Relaxed point defects in Zn11Mg3O14 (R3)

Each is one defect in a periodic cell, named by the atoms that it adds and removes. Nearby atoms may have rearranged, and its site needn't be the most stable one. Unless it was free, the lattice is the bulk crystal's, which may come from another functional.

Mg in place of one O atom (Mg13O55Zn44, charge +3, atomic moments summing to 0.6 μB), loosely relaxed in r2SCAN+rVV10:
112
Lattice="0 9.1685 4.8962 7.9402 -4.5843 4.8962 7.9402 4.5843 -4.8962" pbc="T T T"
Zn 11.865 2.308 -2.43
Zn 4.275 2.581 -2.434
Zn 9.063 3.258 -2.447
Zn 6.345 4.329 -2.448
Zn 8.532 6.193 -2.446
Zn 7.953 9.056 -2.416
O 5.122 5.53 -1.261
O 8.515 1.661 -1.22
O 5.755 2.635 -1.163
O 10.768 3.611 -1.196
O 7.953 4.586 -1.178
O 10.196 6.518 -1.229
O 7.325 7.466 -1.246
Zn 13.028 1.05 0.025
Zn 10.208 1.991 -0.015
Mg 7.391 2.958 0.007
Zn 4.549 3.943 0.036
Zn 12.46 3.949 -0.016
Mg 9.63 4.913 -0.008
Mg 6.798 5.887 -0.007
Zn 9.054 7.85 -0.004
Zn 6.181 8.782 0.041
Zn 8.485 10.76 0.019
Zn 5.169 0.991 0.06
Zn 2.306 1.962 0.091
Zn 7.955 13.689 0.056
O 12.531 -0.613 1.087
O 14.788 1.311 1.127
O 1.115 3.268 1.137
O 4.549 -0.714 1.238
O 1.705 0.301 1.231
O 9.682 0.358 1.19
O 6.833 1.335 1.216
O 9.043 3.293 1.202
O 6.242 4.288 1.202
O 14.179 4.283 1.226
O 11.278 5.229 1.202
O 3.326 5.307 1.179
O 8.471 6.227 1.179
O 5.596 7.193 1.196
O 10.765 8.215 1.186
O 7.888 9.166 1.213
O 10.227 11.11 1.219
O 7.286 12.095 1.231
O 3.972 2.341 1.257
O 11.917 2.325 1.261
O 4.928 10.178 1.292
Zn 9.034 -1.234 2.384
Zn 6.226 -0.293 2.421
Zn 3.427 0.632 2.441
Zn 11.348 0.68 2.426
Zn 8.504 1.631 2.412
Zn 13.601 2.637 2.44
Zn 5.66 2.663 2.447
Zn 10.7 3.578 2.422
Zn 7.921 4.608 2.436
Zn 12.871 5.435 2.44
Zn 5.07 5.566 2.436
Zn 10.192 6.593 2.398
Zn 7.406 7.528 2.426
Zn 12.471 8.506 2.39
Zn 9.64 9.529 2.414
Zn 2.818 3.597 2.458
Zn 2.259 6.572 2.469
Zn 4.597 8.487 2.501
Zn 6.818 10.452 2.465
O 8.584 -3.116 3.442
O 14.463 8.709 3.374
O 10.797 -1.036 3.62
O 5.122 0.969 3.644
O 9.621 4.936 3.649
O 9.117 7.919 3.624
O 5.709 -1.975 3.721
O 7.945 -0.035 3.708
O 10.17 1.93 3.705
O 7.364 2.938 3.686
O 4.515 3.971 3.654
O 1.687 4.868 3.651
O 6.811 5.91 3.692
O 3.97 6.88 3.685
O 11.959 6.881 3.656
O 6.272 8.805 3.672
O 11.428 9.825 3.66
O 12.353 3.905 3.759
O 14.635 5.758 3.796
O 1.172 7.737 3.82
O 3.526 9.748 3.907
Mg 6.768 1.287 4.821
Zn 11.909 2.226 4.834
Zn 3.921 2.291 4.844
Zn 9.05 3.264 4.792
Mg 11.269 5.272 4.85
Zn 8.492 6.286 4.81
Mg 10.805 8.259 4.815
Mg 7.372 -1.645 4.888
Mg 9.628 0.314 4.886
Zn 6.218 4.265 4.863
Mg 3.382 5.228 4.875
Mg 5.666 7.209 4.875
Mg 13.602 7.163 4.894
Mg 2.832 8.146 4.94
Zn 7.958 9.185 4.857
O 10.163 6.712 5.894
O 5.593 2.59 5.974
O 8.425 1.664 6.123
O 5.095 5.567 6.058
O 7.343 7.53 6.094
O 10.335 3.879 6.283
Zn 7.001 2.421 7.288
Mg 8.491 4.262 7.289
Zn 6.632 6.02 7.307
Zn 10.398 5.607 7.374

Zn in place of one O atom (Mg12O55Zn45, charge +4), loosely relaxed in r2SCAN+rVV10:
112
Lattice="0 9.1685 4.8962 7.9402 -4.5843 4.8962 7.9402 4.5843 -4.8962" pbc="T T T"
Zn 6.279 4.275 -2.534
Zn 8.437 6.134 -2.46
Zn 11.887 2.29 -2.362
Zn 9.05 3.273 -2.436
O 7.42 7.506 -1.251
O 8.467 1.597 -1.219
O 5.718 2.496 -1.221
O 10.742 3.593 -1.177
O 7.933 4.548 -1.175
O 5.144 5.534 -1.239
O 10.225 6.489 -1.14
Zn 4.557 3.828 -0.428
Zn 5.156 0.9 -0.03
Zn 13.036 0.967 -0.001
Zn 10.195 1.946 0.015
Zn 2.207 1.973 -0.01
Mg 7.4 2.884 -0.02
Zn 12.451 3.884 0.032
Mg 9.618 4.863 0.041
Mg 6.831 5.881 -0.029
Zn 9.061 7.841 0.034
Zn 6.254 8.861 -0.036
Zn 8.51 10.839 0.006
Zn 11.858 6.748 0.108
O 5.735 7.211 1.051
O 12.481 -0.685 1.216
O 4.542 -0.619 1.245
O 9.662 0.278 1.219
O 1.745 0.383 1.246
O 6.825 1.233 1.154
O 14.741 1.332 1.185
O 11.905 2.274 1.238
O 9.036 3.234 1.227
O 1.063 3.29 1.154
O 6.349 4.214 1.177
O 14.159 4.269 1.197
O 3.276 5.373 1.217
O 8.491 6.201 1.24
O 10.814 8.203 1.157
O 7.984 9.209 1.2
O 5.119 10.195 1.164
O 7.361 12.14 1.2
O 11.276 5.189 1.263
O 10.2 11.196 1.262
O 4.024 2.526 1.465
Zn 4.653 4.356 1.891
Zn 9.048 -1.323 2.434
Zn 11.344 0.669 2.393
Zn 8.574 1.587 2.45
Zn 13.601 2.647 2.434
Zn 7.574 7.617 2.405
Zn 4.481 8.761 2.412
Zn 6.826 10.475 2.394
Zn 6.271 -0.398 2.482
Zn 3.406 0.614 2.504
Zn 5.863 2.31 2.469
Zn 2.449 3.429 2.507
Zn 10.745 3.565 2.469
Zn 7.947 4.564 2.496
Zn 15.819 4.601 2.45
Zn 13.014 5.549 2.456
Zn 10.226 6.522 2.478
Zn 2.254 6.602 2.482
Zn 12.473 8.483 2.459
Zn 9.667 9.546 2.483
Zn 5.347 6.44 2.686
O 6.189 8.64 3.591
O 8.474 -2.932 3.674
O 5.667 -1.976 3.673
O 10.723 -0.985 3.7
O 7.907 0.017 3.703
O 5.074 0.99 3.733
O 10.198 1.936 3.705
O 7.279 2.93 3.694
O 12.464 3.932 3.677
O 1.823 4.878 3.691
O 9.624 4.876 3.725
O 14.759 5.904 3.677
O 11.913 6.86 3.702
O 9.122 7.844 3.684
O 1.188 7.873 3.722
O 14.17 8.796 3.668
O 11.335 9.792 3.694
O 6.755 5.784 3.779
O 3.925 6.846 3.849
O 3.417 9.877 3.77
Mg 7.335 -1.643 4.889
Mg 9.601 0.335 4.891
Mg 6.791 1.299 4.933
Zn 11.916 2.309 4.867
Zn 9.102 3.253 4.932
Mg 11.336 5.231 4.87
Zn 8.529 6.202 4.921
Mg 13.619 7.21 4.876
Mg 10.79 8.176 4.898
Zn 7.975 9.124 4.888
Zn 6.32 4.235 5.016
Mg 3.299 5.337 5.05
Mg 2.827 8.237 4.952
Mg 5.669 7.205 5.073
O 5.626 2.621 6.046
O 8.473 1.634 6.11
O 5.066 5.528 6.086
O 10.232 6.54 6.098
O 7.364 7.495 6.109
O 10.835 3.661 6.173
O 7.966 4.553 6.164
Zn 11.881 6.876 7.274
Zn 7.411 2.929 7.379
Zn 9.623 4.946 7.362
Zn 6.782 5.843 7.382
Zn 7.935 4.589 9.767

Zn in place of one O atom (Mg12O55Zn45, charge -2), loosely relaxed in r2SCAN+rVV10:
112
Lattice="0 9.1685 4.8962 7.9402 -4.5843 4.8962 7.9402 4.5843 -4.8962" pbc="T T T"
Zn 9.043 3.274 -2.474
Zn 6.269 4.289 -2.469
Zn 8.523 6.192 -2.465
Zn 11.863 2.307 -2.442
Zn 4.038 2.352 -2.403
Zn 7.936 9.114 -2.411
O 8.471 1.669 -1.232
O 5.694 2.638 -1.212
O 10.75 3.6 -1.224
O 7.936 4.587 -1.175
O 5.149 5.595 -1.206
O 10.192 6.502 -1.222
O 7.368 7.511 -1.197
Zn 7.937 0.059 -0.029
Zn 5.116 0.966 0
Zn 13.055 0.991 0.016
Zn 2.293 1.976 0.044
Zn 10.199 1.976 0
Mg 7.359 2.965 -0.001
Zn 12.478 3.924 -0.002
Zn 4.55 3.953 0.014
Mg 9.622 4.889 0
Mg 6.825 5.893 0.011
Zn 11.841 6.815 -0.033
Zn 4.018 6.869 0.006
Zn 9.062 7.85 0.008
Zn 6.23 8.826 0.027
Zn 8.494 10.817 -0.018
O 4.503 -0.666 1.181
O 12.52 -0.608 1.224
O 1.715 0.279 1.218
O 9.669 0.343 1.222
O 14.781 1.342 1.232
O 6.787 1.37 1.151
O 3.968 2.298 1.244
O 11.907 2.291 1.242
O 1.143 3.257 1.243
O 9.04 3.274 1.174
O 14.189 4.215 1.19
O 6.251 4.286 1.19
O 3.388 5.233 1.225
O 11.271 5.17 1.163
O 8.508 6.195 1.19
O 5.749 7.155 1.216
O 10.757 8.207 1.212
O 7.942 9.159 1.243
O 5.13 10.176 1.197
O 10.165 11.151 1.174
O 7.347 12.121 1.216
Zn 9.052 -1.327 2.438
Zn 6.241 -0.275 2.438
Zn 3.412 0.625 2.429
Zn 8.495 1.6 2.413
Zn 5.65 2.641 2.408
Zn 13.615 2.633 2.445
Zn 10.742 3.584 2.422
Zn 2.234 6.616 2.395
Zn 10.248 6.576 2.416
Zn 12.533 8.518 2.416
Zn 9.647 9.532 2.425
Zn 6.791 10.461 2.433
Zn 11.371 0.644 2.46
Zn 2.798 3.613 2.451
Zn 7.949 4.576 2.534
Zn 12.963 5.504 2.453
Zn 5.088 5.58 2.456
Zn 7.415 7.496 2.464
Zn 4.589 8.484 2.456
O 7.304 2.838 3.547
O 5.117 0.941 3.643
O 9.742 4.973 3.568
O 5.687 -1.965 3.707
O 10.8 -0.936 3.719
O 7.954 -0.014 3.725
O 10.217 1.924 3.683
O 4.479 3.945 3.678
O 12.48 3.948 3.676
O 1.711 4.899 3.707
O 6.804 5.903 3.702
O 14.725 5.886 3.716
O 3.96 6.866 3.718
O 11.923 6.903 3.719
O 1.156 7.866 3.664
O 9.125 7.905 3.684
O 6.22 8.804 3.652
O 3.425 9.82 3.714
O 11.313 9.84 3.689
O 8.573 -2.849 3.815
O 14.102 8.785 3.789
Zn 9.154 3.167 4.842
Mg 7.39 -1.633 4.922
Mg 9.654 0.288 4.906
Mg 6.806 1.293 4.888
Zn 6.067 4.129 4.909
Mg 3.349 5.251 4.885
Mg 11.339 5.251 4.905
Zn 8.645 6.391 4.925
Mg 5.678 7.175 4.92
Mg 13.604 7.198 4.92
Mg 2.826 8.183 4.875
Mg 10.836 8.256 4.888
O 8.504 1.424 6.132
O 5.482 2.393 6.086
O 10.991 3.592 6.119
Zn 7.946 4.582 6.12
O 4.905 5.632 6.098
O 10.439 6.73 6.117
O 7.32 7.744 6.083
Zn 7.253 2.772 7.324
Zn 9.801 5.087 7.342
Zn 6.712 5.975 7.387
Zn 7.938 4.591 9.713

Zn in place of one O atom (Mg12O55Zn45, charge -4), loosely relaxed in r2SCAN+rVV10:
112
Lattice="0 9.1685 4.8962 7.9402 -4.5843 4.8962 7.9402 4.5843 -4.8962" pbc="T T T"
Zn 9.041 3.272 -2.473
Zn 6.257 4.289 -2.475
Zn 8.524 6.192 -2.471
Zn 3.996 2.312 -2.404
Zn 11.884 2.301 -2.401
Zn 7.95 9.143 -2.4
O 8.459 1.662 -1.229
O 5.676 2.636 -1.216
O 10.757 3.603 -1.216
O 7.94 4.584 -1.18
O 5.153 5.589 -1.222
O 10.209 6.496 -1.221
O 7.387 7.517 -1.209
Zn 7.928 0.044 -0.034
Zn 5.106 0.965 0.001
Zn 13.033 1.005 0.045
Zn 10.191 1.971 0.001
Mg 7.362 2.967 -0.003
Zn 4.553 3.944 0.004
Zn 12.49 3.947 0.003
Mg 9.628 4.888 -0.002
Mg 6.828 5.893 0
Zn 11.877 6.846 -0.03
Zn 4.006 6.867 -0.035
Zn 9.084 7.835 0.004
Zn 6.221 8.845 -0.001
Zn 2.29 1.969 0.056
Zn 8.504 10.776 0.058
O 6.774 1.377 1.119
O 9.053 3.267 1.145
O 11.293 5.181 1.127
O 5.733 7.2 1.118
O 4.501 -0.652 1.192
O 9.658 0.322 1.224
O 3.97 2.297 1.25
O 11.909 2.291 1.248
O 14.199 4.23 1.195
O 6.254 4.276 1.156
O 3.397 5.221 1.225
O 8.523 6.197 1.158
O 10.773 8.205 1.227
O 7.946 9.164 1.249
O 5.121 10.177 1.19
O 7.322 12.122 1.248
O 12.489 -0.626 1.256
O 1.718 0.283 1.251
O 14.773 1.353 1.254
O 1.154 3.257 1.267
O 10.193 11.121 1.266
Zn 9.01 -1.423 2.403
Zn 3.419 0.631 2.447
Zn 8.508 1.56 2.394
Zn 5.663 2.65 2.398
Zn 13.623 2.646 2.449
Zn 10.756 3.571 2.393
Zn 5.04 5.607 2.397
Zn 10.271 6.575 2.406
Zn 2.203 6.674 2.406
Zn 7.402 7.531 2.394
Zn 4.579 8.482 2.448
Zn 12.634 8.513 2.39
Zn 6.775 10.477 2.442
Zn 6.244 -0.255 2.456
Zn 11.351 0.612 2.455
Zn 2.803 3.619 2.457
Zn 12.987 5.54 2.457
Zn 9.68 9.514 2.457
Zn 7.938 4.591 2.587
O 7.346 2.769 3.466
O 9.805 4.937 3.482
O 6.672 6.027 3.458
O 5.131 0.952 3.641
O 12.498 3.968 3.642
O 6.193 8.842 3.642
O 5.685 -1.952 3.724
O 10.801 -0.95 3.733
O 7.958 -0.026 3.732
O 10.23 1.903 3.676
O 4.486 3.944 3.681
O 1.725 4.869 3.73
O 14.736 5.907 3.72
O 3.938 6.875 3.731
O 11.918 6.901 3.729
O 9.114 7.895 3.681
O 3.395 9.804 3.719
O 11.297 9.831 3.732
O 8.553 -2.808 3.893
O 1.227 7.734 3.9
O 14.039 8.827 3.877
Zn 9.118 3.187 4.811
Zn 6.149 4.247 4.811
Zn 8.534 6.328 4.838
Mg 7.38 -1.612 4.944
Mg 9.658 0.272 4.895
Mg 6.829 1.336 4.912
Mg 11.3 5.247 4.912
Mg 3.358 5.253 4.899
Mg 5.678 7.175 4.902
Mg 13.589 7.202 4.932
Mg 2.852 8.168 4.942
Mg 10.818 8.226 4.894
O 8.552 1.39 6.114
O 5.495 2.405 6.093
O 11.019 3.559 6.084
Zn 7.942 4.585 6.115
O 4.888 5.667 6.125
O 10.416 6.709 6.124
O 7.267 7.786 6.098
Zn 7.403 2.849 7.392
Zn 9.702 4.986 7.403
Zn 6.727 5.956 7.391
Zn 7.94 4.58 9.657

Zn in place of one O atom (Mg12O55Zn45, charge +3, atomic moments summing to 0.9 μB), relaxed in r2SCAN+rVV10:
112
Lattice="0 9.1685 4.8962 7.9402 -4.5843 4.8962 7.9402 4.5843 -4.8962" pbc="T T T"
Zn 4.023 2.317 -2.416
Zn 11.863 2.325 -2.416
Zn 9.051 3.292 -2.448
Zn 6.267 4.268 -2.448
Zn 8.504 6.192 -2.448
Zn 7.935 9.111 -2.416
O 8.507 1.671 -1.221
O 5.705 2.611 -1.204
O 10.768 3.635 -1.204
O 7.94 4.584 -1.175
O 5.135 5.55 -1.221
O 10.179 6.532 -1.221
O 7.349 7.508 -1.204
Zn 7.948 0.047 -0.024
Zn 5.136 0.976 0.02
Zn 13.03 0.99 0.047
Zn 2.283 1.975 0.049
Zn 10.213 1.977 -0.004
Mg 7.377 2.956 -0.002
Zn 4.547 3.921 -0.003
Zn 12.469 3.96 0.018
Mg 9.633 4.91 -0.003
Mg 6.812 5.887 -0.002
Zn 4.008 6.846 -0.024
Zn 11.865 6.86 -0.024
Zn 9.062 7.856 -0.004
Zn 6.217 8.818 0.02
Zn 8.508 10.789 0.049
O 4.565 -0.685 1.23
O 12.48 -0.682 1.183
O 1.716 0.311 1.193
O 9.653 0.283 1.183
O 6.832 1.333 1.223
O 14.755 1.331 1.193
O 3.974 2.291 1.235
O 11.911 2.295 1.235
O 1.108 3.288 1.184
O 9.061 3.281 1.222
O 6.251 4.266 1.222
O 14.192 4.296 1.23
O 11.313 5.249 1.224
O 3.359 5.251 1.184
O 8.509 6.206 1.223
O 5.678 7.17 1.225
O 10.807 8.219 1.183
O 7.937 9.168 1.235
O 5.064 10.145 1.23
O 10.232 11.153 1.184
O 7.35 12.113 1.192
Zn 9.061 -1.305 2.438
Zn 11.385 0.615 2.431
Zn 8.525 1.588 2.401
Zn 5.658 2.642 2.408
Zn 2.78 3.586 2.431
Zn 10.765 3.578 2.407
Zn 5.052 5.577 2.402
Zn 2.278 6.56 2.438
Zn 10.244 6.589 2.401
Zn 7.4 7.534 2.408
Zn 12.481 8.503 2.437
Zn 9.654 9.552 2.431
Zn 6.24 -0.267 2.455
Zn 3.417 0.655 2.456
Zn 13.606 2.63 2.455
Zn 7.94 4.584 2.466
Zn 12.993 5.538 2.455
Zn 4.588 8.484 2.455
Zn 6.799 10.468 2.455
O 8.472 -2.958 3.621
O 10.228 1.867 3.632
O 4.443 3.964 3.632
O 1.139 7.904 3.62
O 9.151 7.922 3.631
O 14.213 8.821 3.62
O 5.661 -1.904 3.736
O 10.768 -1.02 3.672
O 7.931 0.006 3.714
O 5.129 1.043 3.694
O 7.373 2.974 3.741
O 12.416 3.921 3.693
O 1.673 4.942 3.673
O 9.618 4.895 3.74
O 6.833 5.876 3.745
O 14.696 5.853 3.735
O 3.98 6.882 3.714
O 11.911 6.867 3.713
O 6.278 8.79 3.693
O 3.465 9.802 3.735
O 11.38 9.833 3.673
Zn 9.216 3.102 4.739
Zn 6.019 4.22 4.74
Zn 8.585 6.429 4.741
Mg 7.362 -1.615 4.926
Mg 9.652 0.281 4.879
Mg 6.801 1.324 4.902
Mg 11.334 5.227 4.902
Mg 3.357 5.254 4.878
Mg 5.687 7.202 4.902
Mg 13.598 7.182 4.926
Mg 2.862 8.187 4.926
Mg 10.81 8.219 4.877
O 8.495 1.672 6.089
O 5.737 2.656 6.114
O 10.716 3.638 6.114
Zn 7.941 4.581 6.097
O 5.139 5.562 6.089
O 10.183 6.519 6.087
O 7.371 7.464 6.113
Zn 7.338 2.728 7.49
Zn 9.85 4.992 7.488
Zn 6.638 6.04 7.482
Zn 7.94 4.586 9.786

Zn in place of one O atom (Mg12O55Zn45, charge -3, atomic moments summing to 0.8 μB), loosely relaxed in r2SCAN+rVV10:
112
Lattice="0 9.1685 4.8962 7.9402 -4.5843 4.8962 7.9402 4.5843 -4.8962" pbc="T T T"
Zn 9.043 3.274 -2.461
Zn 6.245 4.282 -2.462
Zn 8.525 6.197 -2.463
Zn 3.963 2.299 -2.408
Zn 11.883 2.295 -2.401
Zn 7.949 9.142 -2.405
O 8.464 1.661 -1.222
O 5.671 2.632 -1.208
O 10.768 3.603 -1.211
O 7.944 4.584 -1.182
O 5.146 5.587 -1.226
O 10.22 6.506 -1.225
O 7.385 7.519 -1.216
Zn 7.93 0.035 -0.034
Zn 5.108 0.971 0.004
Zn 10.191 1.967 0.002
Mg 7.365 2.962 -0.007
Zn 4.549 3.939 -0.001
Zn 12.495 3.942 0
Mg 9.644 4.899 -0.01
Mg 6.829 5.894 -0.013
Zn 4.011 6.867 -0.038
Zn 9.086 7.835 -0.002
Zn 6.218 8.848 -0.004
Zn 13.021 0.983 0.056
Zn 2.284 1.972 0.055
Zn 8.507 10.771 0.076
O 6.79 1.364 1.137
O 11.325 5.209 1.126
O 8.525 6.198 1.148
O 5.736 7.198 1.113
O 4.519 -0.654 1.199
O 9.652 0.316 1.224
O 14.767 1.347 1.247
O 3.973 2.299 1.247
O 11.907 2.288 1.244
O 9.059 3.278 1.153
O 14.199 4.243 1.193
O 6.258 4.277 1.155
O 3.39 5.222 1.221
O 10.778 8.2 1.219
O 7.943 9.169 1.245
O 5.102 10.178 1.199
O 12.459 -0.657 1.262
O 1.722 0.289 1.254
O 1.144 3.266 1.252
O 10.195 11.123 1.273
O 7.317 12.122 1.257
Zn 9.014 -1.402 2.417
Zn 6.253 -0.274 2.446
Zn 8.504 1.573 2.401
Zn 5.667 2.647 2.397
Zn 13.622 2.652 2.445
Zn 10.767 3.588 2.39
Zn 5.043 5.611 2.381
Zn 13.01 5.564 2.442
Zn 2.226 6.643 2.418
Zn 10.273 6.581 2.394
Zn 7.396 7.544 2.374
Zn 4.585 8.479 2.448
Zn 12.588 8.511 2.416
Zn 3.431 0.638 2.457
Zn 11.345 0.618 2.454
Zn 2.803 3.613 2.456
Zn 7.945 4.587 2.513
Zn 9.673 9.515 2.461
Zn 6.768 10.481 2.453
O 7.34 2.813 3.501
O 9.785 4.958 3.486
O 6.686 6.03 3.463
O 5.142 0.962 3.649
O 12.49 3.974 3.635
O 6.194 8.841 3.647
O 5.688 -1.96 3.716
O 10.786 -0.955 3.72
O 7.952 -0.018 3.729
O 10.222 1.913 3.676
O 4.497 3.954 3.678
O 1.723 4.877 3.723
O 14.731 5.905 3.728
O 3.942 6.876 3.731
O 11.917 6.895 3.73
O 9.107 7.889 3.67
O 3.395 9.802 3.723
O 11.301 9.814 3.732
O 8.551 -2.837 3.857
O 1.22 7.739 3.906
O 14.05 8.806 3.872
Zn 9.154 3.2 4.805
Zn 6.153 4.315 4.764
Zn 8.493 6.303 4.755
Mg 7.38 -1.617 4.935
Mg 9.651 0.283 4.899
Mg 6.831 1.341 4.909
Zn 3.974 2.28 4.866
Mg 11.308 5.241 4.901
Mg 3.353 5.251 4.898
Mg 5.67 7.187 4.902
Mg 13.579 7.194 4.946
Mg 10.793 8.203 4.9
Mg 2.856 8.165 4.958
O 8.534 1.441 6.127
O 5.58 2.486 6.101
O 11.012 3.562 6.093
Zn 7.94 4.578 6.102
O 4.898 5.648 6.114
O 10.32 6.641 6.107
O 7.299 7.723 6.082
Zn 6.696 5.929 7.411
Zn 7.434 2.858 7.482
Zn 9.718 4.91 7.453
Zn 7.935 4.585 9.724

One O vacancy (Mg24O111Zn88, charge +2), relaxed in r2SCAN+rVV10:
223
Lattice="-7.9402 4.5843 9.7924 -7.9402 -4.5843 -9.7924 0 -9.1685 9.7924" pbc="T T T"
O -7.939 -4.584 -6.058
Mg -8.502 -6.223 -4.889
Mg -6.239 -4.252 -4.888
Mg -9.077 -3.278 -4.888
O -9.045 -7.828 -3.665
O -6.815 -5.883 -3.672
O -9.626 -4.909 -3.673
O -4.577 -3.921 -3.664
O -7.376 -2.962 -3.672
O -10.195 -2.005 -3.664
Zn -7.345 -7.568 -2.473
Zn -10.214 -6.543 -2.467
Zn -5.106 -5.575 -2.467
Zn -10.82 -3.607 -2.472
Zn -5.652 -2.578 -2.473
Zn -8.498 -1.636 -2.466
Zn -7.939 -4.585 -2.432
O -7.926 -9.151 -1.174
O -5.658 -7.25 -1.238
O -11.389 -5.228 -1.238
O -11.899 -2.313 -1.174
O -3.991 -2.291 -1.174
O -6.771 -1.276 -1.238
O -8.493 -6.187 -1.141
O -6.276 -4.263 -1.139
O -9.051 -3.305 -1.141
Zn -6.733 -5.966 -0.075
Zn -9.739 -4.938 -0.075
Zn -7.346 -2.849 -0.075
Mg -8.503 -10.803 0.004
Mg -6.222 -8.858 -0.009
Mg -9.065 -7.849 0.001
Mg -12.498 -3.935 -0.008
Mg -4.55 -3.927 0.002
Mg -10.203 -1.978 0.002
Mg -2.272 -1.964 0.005
Mg -13.042 -0.987 0.005
Mg -5.097 -0.961 -0.008
O -9.059 -12.418 1.22
O -6.818 -10.448 1.206
O -9.613 -9.467 1.212
O -4.564 -8.498 1.197
O -7.374 -7.473 1.192
O -10.124 -6.517 1.211
O -13.016 -5.551 1.198
O -5.173 -5.511 1.212
O -10.724 -3.63 1.193
O -2.874 -3.594 1.212
O -5.719 -2.651 1.194
O -13.578 -2.623 1.206
O -8.519 -1.728 1.212
O -0.595 -1.638 1.22
O -11.33 -0.693 1.212
O -3.421 -0.682 1.206
O -14.162 0.302 1.22
O -6.237 0.295 1.198
Zn -5.119 -10.161 2.449
Zn -10.805 -8.208 2.443
Zn -5.644 -7.194 2.437
Zn -11.346 -5.267 2.437
Zn -3.368 -5.256 2.443
Zn -14.177 -4.238 2.449
Zn -6.826 -1.293 2.437
Zn -9.644 -0.29 2.443
Zn -4.518 0.645 2.45
Zn -7.364 -12.135 2.457
Zn -10.208 -11.116 2.453
Zn -7.933 -9.198 2.48
Zn -8.506 -6.334 2.508
Zn -6.141 -4.201 2.509
Zn -1.147 -3.285 2.453
Zn -9.17 -3.219 2.509
Zn -11.937 -2.282 2.48
Zn -3.946 -2.274 2.48
Zn -14.765 -1.308 2.457
Zn -1.688 -0.312 2.456
Zn -12.461 0.647 2.453
O -6.802 -5.84 3.595
O -9.594 -4.941 3.594
O -7.419 -2.973 3.596
O -5.682 -11.804 3.688
O -8.517 -10.827 3.701
O -11.365 -9.819 3.682
O -6.232 -8.819 3.678
O -9.083 -7.872 3.7
O -11.889 -6.887 3.705
O -3.97 -6.855 3.704
O -1.692 -4.935 3.681
O -12.459 -3.945 3.679
O -4.519 -3.932 3.7
O -15.32 -2.929 3.688
O -2.243 -1.964 3.7
O -10.214 -1.95 3.7
O -13.056 -0.962 3.701
O -5.125 -0.99 3.679
O -7.958 -0.012 3.705
O -10.759 1 3.682
O -2.815 0.98 3.689
Zn -3.966 -11.444 4.885
Zn -6.805 -10.478 4.904
Zn -9.652 -9.51 4.907
Mg -12.479 -8.527 4.898
Mg -4.533 -8.502 4.887
Zn -7.364 -7.543 4.918
Mg -10.205 -6.567 4.898
Mg -2.254 -6.546 4.898
Mg -13.034 -5.575 4.887
Mg -5.089 -5.557 4.898
Zn -15.865 -4.595 4.885
Zn -7.938 -4.585 4.886
Zn -10.789 -3.604 4.918
Zn -2.816 -3.605 4.907
Zn -13.61 -2.619 4.904
Zn -5.665 -2.607 4.918
Mg -8.522 -1.63 4.899
Zn -3.402 -0.657 4.905
Zn -11.348 -0.638 4.908
Mg -6.249 0.323 4.887
Mg -9.084 1.318 4.898
Zn -3.985 2.284 4.886
O -13.032 -10.141 6.11
O -5.089 -10.109 6.096
O -7.939 -9.169 6.129
O -10.785 -8.189 6.1
O -2.849 -8.161 6.093
O -13.581 -7.205 6.094
O -5.658 -7.176 6.069
O -8.525 -6.223 6.077
O -0.58 -6.217 6.11
O -11.324 -5.265 6.069
O -3.394 -5.248 6.099
O -14.148 -4.29 6.096
O -6.227 -4.273 6.077
O -9.065 -3.258 6.077
O -11.909 -2.293 6.129
O -3.97 -2.293 6.129
O -6.836 -1.313 6.07
O -9.638 -0.317 6.1
O -4.58 0.645 6.097
O -7.387 1.612 6.093
O -10.205 2.604 6.11
Zn -3.39 -9.82 7.336
Zn -14.175 -8.822 7.349
Zn -6.224 -8.791 7.33
Zn -9.092 -7.874 7.342
Zn -1.15 -7.867 7.349
Zn -14.747 -5.907 7.335
Zn -6.813 -5.881 7.333
Zn -9.623 -4.911 7.332
Zn -1.684 -4.902 7.349
Zn -12.439 -3.966 7.33
Zn -4.513 -3.941 7.342
Zn -7.379 -2.963 7.333
Zn -10.21 -1.941 7.342
Zn -5.154 -0.997 7.331
Zn -5.68 1.972 7.336
Zn -8.491 2.935 7.349
Zn -11.341 -9.843 7.351
Zn -11.902 -6.893 7.367
Zn -3.956 -6.865 7.366
Zn -7.956 0.004 7.366
Zn -10.792 0.99 7.351
O -9.63 -9.546 8.586
O -1.713 -9.519 8.582
O -12.475 -8.542 8.593
O -4.539 -8.512 8.58
O -15.325 -7.509 8.582
O -7.386 -7.5 8.559
O -10.187 -6.561 8.576
O -2.243 -6.535 8.592
O -13.04 -5.566 8.579
O -5.103 -5.545 8.576
O -7.939 -4.585 8.597
O -10.74 -3.605 8.559
O -2.796 -3.57 8.586
O -5.69 -2.649 8.559
O -8.526 -1.649 8.576
O -11.39 -0.639 8.586
O -6.238 0.324 8.58
O -9.098 1.323 8.593
O -6.779 3.274 8.582
Zn -7.934 -9.141 9.769
Zn -10.777 -8.194 9.799
Zn -2.83 -8.186 9.801
Zn -13.611 -7.208 9.802
Zn -5.669 -7.195 9.797
Mg -8.507 -6.221 9.784
Zn -11.334 -5.245 9.796
Zn -3.393 -5.239 9.8
Mg -6.237 -4.259 9.784
Mg -9.071 -3.274 9.784
Zn -11.887 -2.309 9.77
Zn -3.994 -2.305 9.77
Zn -6.813 -1.315 9.796
Zn -9.646 -0.321 9.8
Zn -7.375 1.639 9.803
Zn -7.938 4.584 9.788
O -9.057 -7.855 10.995
O -11.907 -6.878 11.028
O -3.968 -6.876 11.028
O -6.818 -5.883 10.984
O -9.623 -4.907 10.984
O -4.548 -3.919 10.995
O -7.376 -2.966 10.984
O -10.211 -1.982 10.995
O -7.94 -0.001 11.028
Zn -7.369 -7.534 12.234
Zn -10.208 -6.513 12.241
Zn -5.133 -5.586 12.242
Zn -10.777 -3.604 12.233
Zn -5.669 -2.617 12.234
Zn -8.474 -1.656 12.242
Zn -7.938 -4.585 12.262
O -5.69 -7.243 13.464
O -8.519 -6.234 13.478
O -11.365 -5.203 13.463
O -6.22 -4.263 13.478
O -9.077 -3.258 13.477
O -6.761 -1.308 13.463
Zn -6.812 -5.9 14.701
Zn -9.641 -4.903 14.701
Zn -7.363 -2.951 14.701
O -7.939 -4.585 15.928
